Relaxed surfaces of Bi2WO6 (P212121)

Miller indices refer to the conventional cell with roughly a = 5.4 Å, b = 9.3 Å, c = 10.3 Å. A slab's termination, or an adsorbate's site, needn't be the most stable one. Unless it was free, the lattice is the bulk crystal's, which may come from another functional.

A (010) slab (16 Bi, 48 O and 8 W atoms), relaxed in r2SCAN with the first 36 atoms held:
72
Lattice="5.3861 0 0 0 10.3251 0 0 0 32.7331" pbc="T T F"
Bi 2.567 6.415 12.007
O 0.459 10.038 12.647
O 3.7 2.466 12.796
O 3.753 8.585 12.809
Bi 2.6 0.335 12.995
O 1.539 4.472 12.981
O 4.039 5.043 13.14
O 0.915 7.365 13.579
W 5.178 8.711 14.037
W 2.901 3.548 14.059
O 1.778 2.203 14.516
O 4.04 10.206 14.955
Bi 0.093 5.497 15.101
O 1.155 9.635 15.114
O 4.326 3.422 15.286
O 4.38 7.628 15.299
O 2.235 4.876 15.448
Bi 0.126 1.252 16.088
Bi 2.819 9.073 16.645
O 4.928 5.449 17.285
O 1.687 2.697 17.434
O 1.633 6.903 17.447
O 3.848 0.69 17.619
Bi 2.786 4.828 17.632
O 1.347 0.12 17.778
O 4.471 8.123 18.217
W 2.485 1.615 18.697
W 0.208 6.777 18.674
O 3.608 2.96 19.154
O 1.346 5.282 19.593
Bi 5.293 9.99 19.738
O 4.232 5.853 19.752
O 1.06 1.74 19.924
O 1.006 7.859 19.937
O 3.152 0.287 20.086
Bi 5.26 3.911 20.726
Bi 2.941 8.914 7.57
O 2 2.392 7.917
O 5.077 5.214 8.101
O 1.643 7.097 8.134
O 3.902 0.365 8.41
Bi 2.98 4.557 8.654
O 1.55 9.942 8.721
O 4.335 7.868 8.816
W 0.272 6.586 9.205
W 2.482 1.353 9.266
O 3.536 2.887 9.886
O 1.374 5.157 10.178
O 0.952 1.508 10.341
O 4.08 5.56 10.41
Bi 5.244 9.849 10.466
O 0.729 7.526 10.745
O 3.266 0.402 10.914
Bi 5.163 3.815 11.443
Bi 2.47 6.51 21.29
O 0.573 9.923 21.819
O 3.422 2.799 21.988
Bi 2.551 0.477 22.267
O 1.387 4.765 22.323
O 3.645 8.817 22.392
O 4.067 5.168 22.555
O 0.843 7.439 22.847
W 2.965 3.739 23.528
W 5.175 8.972 23.467
O 1.642 2.457 23.917
O 4.243 0.383 24.012
Bi 0.287 5.768 24.079
O 1.209 9.96 24.323
O 4.336 3.228 24.599
O 2.384 5.111 24.632
O 4.693 7.933 24.817
Bi 0.248 1.411 25.163

A (012) slab (24 Bi, 72 O and 12 W atoms), relaxed in r2SCAN with the first 42 atoms held:
108
Lattice="5.3861 0 0 0 21.2299 0 0 0 28.9184" pbc="T T F"
O 1.778 17.689 11.635
O 4.38 7.886 11.786
Bi 5.293 12.914 11.881
Bi 2.6 15.451 12.527
O 1.687 20.478 12.622
O 4.471 10.676 12.773
O 0.459 14.845 12.901
O 4.039 4.742 12.995
O 3.608 0.88 13.228
Bi 5.26 2.715 13.162
Bi 0.126 18.6 13.23
O 1.539 4.326 13.416
O 1.633 9.41 13.464
Bi 0.093 6.676 13.551
O 1.006 12.051 13.839
O 4.04 16.943 13.877
W 0.208 10.421 14.171
O 3.753 14.28 14.25
W 2.485 21.055 14.182
O 2.235 6.677 14.263
O 1.155 16.805 14.453
O 3.848 19.664 14.465
O 1.06 0.959 14.669
W 2.901 4.818 14.748
O 4.928 8.561 14.655
W 5.178 15.413 14.737
O 1.347 19.526 15.041
O 3.7 3.188 15.079
Bi 2.786 8.562 15.367
O 4.326 5.829 15.455
O 4.232 10.913 15.503
O 0.915 14.359 15.69
Bi 2.819 17.869 15.689
Bi 2.567 12.524 15.756
O 1.346 10.497 15.924
O 3.152 0.394 16.017
O 1.778 4.563 16.146
O 4.38 15.99 16.296
Bi 5.293 21.018 16.392
Bi 2.6 2.325 17.038
O 1.687 7.353 17.133
O 4.471 18.78 17.283
O 4.579 2.547 8.146
O 1.735 12.287 8.098
Bi 4.831 5.113 8.154
O 0.444 6.916 8.45
O 3.704 17.727 8.493
O 3.327 14.333 8.684
Bi 0.12 10.616 8.891
Bi 4.936 15.898 8.938
O 1.698 1.429 9.017
Bi 5.346 19.708 8.995
O 1.119 17.601 9.113
O 0.829 4.1 9.374
O 4.133 8.963 9.529
W 2.42 13.06 9.548
W 0.176 2.241 9.572
O 1.969 19.86 9.768
O 4.867 0.442 9.936
O 4.01 5.92 9.921
O 3.879 11.742 9.851
O 1.206 8.887 10.001
O 0.892 14.092 10.092
W 2.681 18.051 10.087
W 5.345 7.485 10.218
O 1.277 11.47 10.535
O 3.729 16.409 10.617
O 4.207 19.131 10.715
Bi 2.764 0.616 10.889
O 4.14 2.731 10.941
O 1.136 6.551 11.245
Bi 2.886 9.72 11.238
Bi 2.591 4.501 11.259
O 1.284 2.377 11.406
O 3.09 13.563 11.44
O 0.397 1.676 17.479
O 3.977 12.862 17.512
Bi 0.193 5.519 17.68
O 3.829 8.688 17.673
Bi 5.284 10.738 17.66
O 1.447 12.508 17.977
Bi 0.071 14.623 18.029
O 1.514 17.338 18.204
O 1.036 20.06 18.301
O 3.97 3.769 18.383
W 2.652 7.754 18.7
O 3.585 1.147 18.826
W 5.374 18.417 18.832
O 3.899 6.352 18.918
O 1.317 9.319 18.997
O 2.174 14.797 18.983
O 1.186 3.497 19.068
O 4.662 16.609 19.151
W 2.869 12.998 19.347
W 5.113 2.179 19.371
O 1.44 6.276 19.389
O 3.522 11.139 19.544
O 3.812 18.868 19.806
O 4.391 13.81 19.901
Bi 2.653 16.761 19.924
Bi 2.813 4.623 20.027
Bi 2.243 20.571 19.981
O 0.634 0.906 20.235
O 1.011 18.742 20.426
O 3.137 8.322 20.469
O 4.428 2.951 20.82
Bi 2.138 10.126 20.765
O 1.886 12.692 20.773

A (001) slab (16 Bi, 48 O and 8 W atoms), relaxed in r2SCAN:
72
Lattice="5.3861 0 0 0 9.275 0 0 0 35.1512" pbc="T T F"
O 4.014 8.543 7.44
O 1.913 1.192 7.607
Bi 2.867 3.101 8.006
O 1.601 7.797 8.376
W 2.773 9.144 8.537
Bi 5.085 6.789 8.944
O 4.043 1.716 9.044
O 3.33 5.043 9.303
O 1.464 3.381 9.567
O 3.978 8.295 9.988
O 1.811 0.44 10.286
Bi 0.113 1.929 10.749
O 0.789 5.968 10.656
W 2.434 4.67 10.918
O 3.732 3.537 11.543
O 3.107 6.077 11.886
Bi 2.571 8.578 11.94
O 1.236 3.855 12.135
O 4.095 0.887 12.577
O 0.394 7.956 12.63
Bi 5.261 5.816 12.742
O 1.32 0.963 13.178
Bi 2.946 2.491 13.749
W 5.264 9.212 14.06
O 3.996 7.85 14.373
O 4.646 4.029 14.546
O 1.123 5.851 14.797
O 4.321 1.211 15.074
O 1.008 8.87 15.419
O 1.779 3.376 15.829
W 0.315 4.616 15.896
Bi 2.801 7.27 16.266
O 4.289 5.67 16.705
O 4.998 3.224 17.219
Bi 0.185 1.057 17.294
O 1.388 5.5 17.451
O 4.082 8.412 17.7
O 2.305 1.413 17.932
Bi 2.878 3.581 17.858
O 1.596 8.243 18.446
Bi 0.108 6.642 18.886
W 3.009 0.021 19.255
O 4.472 1.261 19.322
O 3.701 5.042 19.733
O 1.628 3.426 20.077
O 3.816 8.062 20.354
O 1.953 0.608 20.606
O 1.303 6.062 20.778
W 2.571 4.701 21.091
Bi 0.253 2.147 21.402
O 4.013 3.674 21.973
Bi 2.568 8.096 22.409
O 3.087 5.957 22.521
O 1.402 3.75 22.574
O 3.929 0.783 23.017
Bi 5.264 5.335 23.211
O 0.414 7.836 23.265
O 1.039 1.1 23.608
W 5.127 9.242 24.234
Bi 2.806 2.709 24.403
O 3.482 7.944 24.495
O 4.504 4.197 24.865
O 1.285 5.618 25.163
O 4.157 1.256 25.584
O 0.637 8.869 25.848
O 1.35 2.922 26.107
Bi 2.392 7.124 26.207
W 0.08 4.768 26.614
O 4.294 6.116 26.775
Bi 0.174 1.536 27.145
O 4.606 3.445 27.544
O 1.321 5.37 27.711

A (101) slab (24 Bi, 72 O and 12 W atoms), relaxed in r2SCAN with the first 40 atoms held:
108
Lattice="9.275 0 0 0 11.6455 0 0 0 28.9547" pbc="T T F"
Bi 2.597 8.961 11.587
O 5.545 1.358 12.034
O 0.908 7.392 12.145
O 8.208 1.986 12.579
O 8.036 8.962 12.64
Bi 7.235 11.435 12.592
Bi 2.04 5.495 12.816
O 1.4 1.307 13.01
O 5.876 4.63 13.418
Bi 5.691 7.003 13.356
Bi 3.584 1.094 13.521
O 3.386 3.492 13.532
O 4.169 9.039 13.491
O 1.252 9.52 13.638
O 0.469 3.888 13.841
O 7.875 6.706 13.823
W 9.264 8.191 13.845
W 0.011 2.176 14.215
O 5.704 11.163 14.328
O 3.73 5.934 14.423
O 8.367 0.324 14.532
O 1.067 6.741 14.626
W 4.649 4.083 14.74
O 5.106 2.37 15.113
W 4.626 9.713 15.109
O 3.237 11.198 15.132
O 5.889 8.384 15.316
O 8.023 2.766 15.423
Bi 8.222 5.164 15.434
O 1.239 1.628 15.537
O 8.806 8.865 15.464
Bi 1.053 10.901 15.599
O 6.038 4.951 15.945
Bi 6.678 0.764 16.138
O 3.399 8.942 16.314
O 3.571 4.272 16.376
Bi 2.597 6.469 16.362
O 5.545 10.512 16.809
O 0.908 4.901 16.921
Bi 7.235 8.943 17.368
O 0.329 9.576 7.495
O 1.068 3.746 8.039
Bi 7.336 2.108 8.068
O 7.715 4.426 8.104
Bi 1.822 7.979 8.168
O 7.707 11.55 8.236
O 4.211 0.119 8.68
O 0.292 6.47 8.704
O 5.82 7.264 8.673
O 1.123 0.24 8.759
Bi 5.7 9.674 8.769
O 3.178 6.224 8.894
W 9.145 10.62 8.916
Bi 3.051 3.906 9.021
W 9.167 4.71 9.12
O 5.865 2.073 9.547
O 7.691 9.28 9.492
O 3.889 8.648 9.668
O 8.477 2.62 9.766
O 1.079 9.023 9.844
W 4.699 6.681 9.947
O 5.028 4.919 10.197
W 4.512 0.697 10.314
O 3.354 2.201 10.407
O 1.541 4.373 10.432
O 5.736 10.853 10.568
O 8.312 5.07 10.74
Bi 8.261 7.607 10.741
Bi 0.958 1.427 10.821
O 9.029 11.24 10.826
O 6.081 7.326 11.212
Bi 6.731 3.304 11.364
O 3.239 11.525 11.422
O 3.57 6.878 11.609
O 8.208 11.026 17.346
O 7.876 6.379 17.532
Bi 2.094 2.955 17.59
O 1.443 10.578 17.743
Bi 5.596 4.831 18.134
O 4.391 6.664 18.129
O 3.675 1.189 18.215
Bi 3.624 10.297 18.213
O 1.098 7.051 18.386
O 6.179 1.885 18.523
O 7.991 4.057 18.547
W 9.149 5.562 18.64
O 0.391 1.34 18.758
W 0.062 11.223 19.008
O 5.717 8.881 19.11
O 3.84 3.639 19.188
O 8.527 9.256 19.287
O 1.227 4.185 19.407
O 3.053 8.624 19.462
W 4.53 1.548 19.835
Bi 7.688 2.352 19.933
W 4.507 7.284 20.039
O 7.815 0.035 20.06
O 5.76 6.018 20.196
Bi 1.062 8.23 20.186
O 8.849 6.14 20.275
O 1.183 10.64 20.282
O 4.93 11.434 20.251
O 3.069 6.354 20.718
Bi 6.459 9.925 20.787
O 3.078 1.832 20.851
O 5.705 2.513 20.916
Bi 2.698 4.151 20.887
O 4.966 8.328 21.459

A (120) slab (24 Bi, 72 O and 12 W atoms), relaxed in r2SCAN with the first 40 atoms held:
108
Lattice="10.3251 0 0 0 14.215 0 0 0 26.2467" pbc="T T F"
O 5.449 8.943 11.25
O 2.203 4.75 11.293
O 7.365 3.484 11.44
O 0.287 13.506 11.483
O 10.038 2.53 11.848
O 0.12 10.633 12.054
W 1.615 12.094 12.1
O 4.472 3.566 12.3
Bi 3.911 1.306 12.373
W 3.548 5.303 12.372
O 10.206 6.75 12.436
O 3.422 7.183 12.372
O 7.628 7.232 12.397
O 5.853 14.107 12.44
Bi 1.252 8.605 12.538
O 6.903 10.634 12.492
O 2.697 10.665 12.537
O 2.96 13.244 12.487
Bi 0.335 4.38 12.982
Bi 9.99 0.687 13.143
Bi 4.828 11.628 13.104
Bi 5.497 7.936 13.265
O 7.859 1.65 13.71
Bi 6.415 3.71 13.708
O 1.74 1.682 13.755
O 2.466 5.083 13.85
O 5.043 5.565 13.811
O 0.69 12.424 13.806
O 8.123 13.287 13.76
O 8.585 5.132 13.875
W 8.711 7.013 13.874
O 9.635 8.749 13.947
Bi 9.073 11.009 13.873
W 6.777 0.221 14.146
O 5.282 1.683 14.192
O 4.876 9.785 14.399
O 2.203 8.831 14.807
O 5.449 13.024 14.764
O 0.287 3.373 14.997
O 7.365 7.566 14.954
O 1.417 8.838 7.377
O 5.123 1.571 7.654
O 2.388 0.766 7.843
O 2.997 6.566 8.526
W 3.809 1.421 8.762
O 7.898 3.265 8.84
W 1.767 7.902 8.779
O 0.413 6.571 8.861
O 3.37 3.196 8.982
O 5.879 10.11 9.01
Bi 3.877 11.501 9.129
O 4.404 13.582 9.095
Bi 1.405 4.371 9.214
O 0.164 2.464 9.258
O 7.029 6.024 9.447
Bi 0.822 0.393 9.455
Bi 4.974 7.623 9.551
O 3.151 8.917 9.615
Bi 5.973 4.205 9.789
Bi 9.939 10.57 9.916
O 0.664 8.701 10.243
O 1.855 11.842 10.223
O 7.894 11.78 10.211
Bi 6.311 13.936 10.242
W 8.78 2.791 10.316
Bi 8.934 6.654 10.306
O 8.226 9.228 10.283
O 8.435 1.026 10.41
O 5.086 1.505 10.405
O 2.492 1.046 10.476
O 9.743 4.625 10.48
W 6.783 10.361 10.602
O 5.211 11.767 10.779
O 4.793 5.804 10.865
O 9.956 6.512 15.381
O 0.048 0.548 15.468
W 1.62 1.955 15.645
O 4.581 7.691 15.766
O 10.249 10.811 15.842
O 3.272 11.29 15.837
O 7.655 11.27 15.77
Bi 3.772 5.662 15.94
W 3.617 9.524 15.93
O 2.732 0.535 16.035
O 7.018 0.473 16.024
O 3.064 3.088 15.964
O 5.826 3.614 16.004
Bi 1.149 12.595 16.004
Bi 4.776 1.746 16.331
Bi 0.811 8.111 16.458
O 8.314 3.399 16.631
Bi 10.137 4.693 16.695
O 1.867 6.292 16.8
Bi 5.984 11.923 16.791
Bi 6.567 7.944 17.033
O 5.327 9.852 16.988
Bi 9.04 0.814 17.118
O 0.716 2.206 17.236
O 9.566 12.948 17.152
O 8.533 9.12 17.264
O 5.576 5.744 17.386
O 2.735 9.05 17.407
W 6.93 4.414 17.468
W 8.972 10.894 17.484
O 8.159 5.749 17.72
O 7.55 11.549 18.404
O 10.286 10.745 18.592
O 6.579 3.478 18.87
